Relaxed structures: Fm-3m PbS(100) on F-43m ScPdSb(100)

5 cells of PbS(100) on 4 of ScPdSb(100), with [031] along [01-1]; the film is strained by −4.8% and −4.8% in the plane and +1.3% along its normal. The learned potential PET-MAD placed the film on the substrate, for up to three pairs of terminations. DFT then relaxed up to 6 Å on each side of the interface, with the rest of the substrate held and the rest of the film rigid, and the same atoms of each slab alone.

The interface (40 Pb, 28 Pd, 40 S, 28 Sb and 28 Sc atoms), relaxed in r2SCAN+rVV10:
164
Lattice="0 8.949 0 -8.949 0 0 0 0 60.48" pbc="T T F"
Pd -2.234 4.467 7.741
Pd -6.708 8.941 7.741
Sb -2.237 2.095 8.856
Sb -6.71 2.369 8.852
Sb -6.711 6.57 8.856
Sb -2.235 6.844 8.852
Sc -4.403 0 9.011
Sc -0.071 0.001 9.009
Sc -8.877 4.475 9.011
Sc -4.545 4.475 9.009
Pd -8.948 2.236 10.539
Pd -4.475 2.236 10.539
Pd -4.473 6.71 10.539
Pd 0 6.711 10.539
Sc -6.711 2.242 12.075
Sc -2.236 2.235 12.075
Sb -4.474 4.473 12.106
Sb -0.002 4.473 12.107
Sc -6.711 6.709 12.075
Sc -2.237 6.716 12.075
Sb -8.948 8.948 12.106
Sb -4.476 8.948 12.107
Pd -6.712 0 13.661
Pd -2.237 0 13.661
Pd -6.712 4.475 13.661
Pd -2.237 4.475 13.661
Sc -4.475 0 15.243
Sc 0 0 15.243
Sb -6.712 2.237 15.243
Sb -2.237 2.237 15.243
Sc -4.475 4.475 15.243
Sc 0 4.475 15.243
Sb -6.712 6.712 15.243
Sb -2.237 6.712 15.243
Pd -4.475 2.237 16.825
Pd 0 2.237 16.825
Pd -4.475 6.712 16.825
Pd 0 6.712 16.825
Sb -4.475 0 18.407
Sb 0 0 18.407
Sc -6.712 2.237 18.407
Sc -2.237 2.237 18.407
Sb -4.475 4.475 18.407
Sb 0 4.475 18.407
Sc -6.712 6.712 18.407
Sc -2.237 6.712 18.407
Pd -6.712 0 19.989
Pd -2.237 0 19.989
Pd -6.712 4.475 19.989
Pd -2.237 4.475 19.989
Sc -4.475 0 21.571
Sc 0 0 21.571
Sb -6.712 2.237 21.571
Sb -2.237 2.237 21.571
Sc -4.475 4.475 21.571
Sc 0 4.475 21.571
Sb -6.712 6.712 21.571
Sb -2.237 6.712 21.571
Pd -4.475 2.237 23.153
Pd 0 2.237 23.153
Pd -4.475 6.712 23.153
Pd 0 6.712 23.153
Sb -4.461 0.003 24.675
Sc -6.713 2.265 24.714
Sc -6.715 6.675 24.718
Sb -0.017 8.943 24.683
Sc -2.229 2.261 24.751
Sb -4.468 4.47 24.783
Sb -0.013 4.47 24.786
Sc -2.248 6.67 24.75
Pd -6.72 8.944 26.17
Pd -2.233 8.943 26.246
Pd -6.713 4.468 26.347
Pd -2.246 4.454 26.417
Sc -4.502 0.003 27.719
Sb -6.807 6.767 27.848
Sc -8.934 8.893 27.777
Sb -6.633 2.166 27.851
Sb -2.242 2.142 27.98
Sb -2.253 6.771 27.954
Sc -4.461 4.304 28.062
Sc -0.021 4.631 28.051
Pd -8.87 2.127 29.368
Pd -4.577 6.842 29.373
S -0.13 5.142 30.519
S -4.224 3.909 30.56
Pb -4.892 1.024 30.746
Pb -8.374 7.998 30.999
Pb -2.769 6.354 31.414
Pb -1.544 2.755 31.538
S -7.655 1.812 31.602
S -5.71 7.301 31.563
S -2.409 0.152 31.751
Pb -6.688 4.5 31.768
S -8.612 7.723 33.745
Pb -7.693 1.492 34.474
Pb -5.909 7.043 34.506
Pb -2.297 8.768 34.497
S -3.257 6.061 34.644
S -4.982 0.706 34.684
Pb -4.104 3.369 34.688
S -6.823 4.21 34.708
Pb -0.564 5.177 34.725
S -1.413 2.512 34.768
Pb -5.019 0.697 37.608
S -7.704 1.592 37.608
Pb -1.439 2.487 37.608
S -4.124 3.382 37.608
Pb -6.809 4.277 37.608
S -0.544 5.172 37.608
Pb -3.229 6.066 37.608
S -5.914 6.961 37.608
Pb -8.598 7.856 37.608
S -2.334 8.751 37.608
S -5.019 0.697 40.62
Pb -7.704 1.592 40.62
S -1.439 2.487 40.62
Pb -4.124 3.382 40.62
S -6.809 4.277 40.62
Pb -0.544 5.172 40.62
S -3.229 6.066 40.62
Pb -5.914 6.961 40.62
S -8.598 7.856 40.62
Pb -2.334 8.751 40.62
Pb -5.019 0.697 43.631
S -7.704 1.592 43.631
Pb -1.439 2.487 43.631
S -4.124 3.382 43.631
Pb -6.809 4.277 43.631
S -0.544 5.172 43.631
Pb -3.229 6.066 43.631
S -5.914 6.961 43.631
Pb -8.598 7.856 43.631
S -2.334 8.751 43.631
S -5.019 0.697 46.643
Pb -7.704 1.592 46.643
S -1.439 2.487 46.643
Pb -4.124 3.382 46.643
S -6.809 4.277 46.643
Pb -0.544 5.172 46.643
S -3.229 6.066 46.643
Pb -5.914 6.961 46.643
S -8.598 7.856 46.643
Pb -2.334 8.751 46.643
Pb -5.016 0.694 49.749
Pb -1.436 2.483 49.749
Pb -6.805 4.273 49.749
Pb -3.226 6.063 49.749
Pb -8.595 7.853 49.749
S -7.7 1.589 49.877
S -4.12 3.379 49.877
S -0.54 5.169 49.877
S -5.91 6.958 49.877
S -2.33 8.748 49.877
S -5.014 0.694 52.55
S -1.435 2.484 52.55
S -6.804 4.274 52.55
S -3.224 6.063 52.55
S -8.594 7.853 52.55
Pb -7.699 1.584 52.728
Pb -4.12 3.374 52.728
Pb -0.54 5.164 52.728
Pb -5.91 6.954 52.728
Pb -2.33 8.743 52.728

The strained slab of Fm-3m PbS(100) alone (40 Pb and 40 S atoms), relaxed in r2SCAN+rVV10:
80
Lattice="0 8.949 0 -8.949 0 0 0 0 35.84" pbc="T T F"
Pb -5.036 0.691 6.92
Pb -1.444 2.46 7.809
Pb -6.804 4.285 7.808
Pb -3.268 6.047 7.808
Pb -8.628 7.873 7.806
S -7.521 1.586 7.871
S -4.143 3.176 7.871
S -0.561 5.166 7.875
S -5.929 7.155 7.87
S -2.551 8.745 7.871
S -1.431 2.47 10.594
S -6.814 4.297 10.592
S -3.258 6.037 10.592
S -8.64 7.864 10.591
Pb -7.654 1.581 10.719
Pb -4.148 3.311 10.719
Pb -0.561 5.167 10.742
Pb -5.925 7.022 10.718
Pb -2.417 8.753 10.719
S -5.036 0.691 10.929
Pb -5.037 0.695 13.816
S -7.722 1.59 13.816
Pb -1.457 2.484 13.816
S -4.142 3.379 13.816
Pb -6.827 4.274 13.816
S -0.562 5.169 13.816
Pb -3.247 6.064 13.816
S -5.932 6.959 13.816
Pb -8.617 7.854 13.816
S -2.352 8.749 13.816
S -5.037 0.695 16.827
Pb -7.722 1.59 16.827
S -1.457 2.484 16.827
Pb -4.142 3.379 16.827
S -6.827 4.274 16.827
Pb -0.562 5.169 16.827
S -3.247 6.064 16.827
Pb -5.932 6.959 16.827
S -8.617 7.854 16.827
Pb -2.352 8.749 16.827
Pb -5.037 0.695 19.838
S -7.722 1.59 19.838
Pb -1.457 2.484 19.838
S -4.142 3.379 19.838
Pb -6.827 4.274 19.838
S -0.562 5.169 19.838
Pb -3.247 6.064 19.838
S -5.932 6.959 19.838
Pb -8.617 7.854 19.838
S -2.352 8.749 19.838
S -5.037 0.695 22.85
Pb -7.722 1.59 22.85
S -1.457 2.484 22.85
Pb -4.142 3.379 22.85
S -6.827 4.274 22.85
Pb -0.562 5.169 22.85
S -3.247 6.064 22.85
Pb -5.932 6.959 22.85
S -8.617 7.854 22.85
Pb -2.352 8.749 22.85
Pb -5.034 0.691 25.956
Pb -1.454 2.481 25.956
Pb -6.823 4.271 25.956
Pb -3.244 6.061 25.956
Pb -8.613 7.851 25.956
S -7.718 1.587 26.085
S -4.138 3.376 26.085
S -0.558 5.166 26.085
S -5.928 6.956 26.085
S -2.348 8.746 26.085
S -5.032 0.692 28.757
S -1.453 2.481 28.757
S -6.822 4.271 28.757
S -3.243 6.061 28.757
S -8.612 7.851 28.757
Pb -7.717 1.582 28.935
Pb -4.138 3.371 28.935
Pb -0.558 5.161 28.935
Pb -5.928 6.951 28.935
Pb -2.348 8.741 28.935
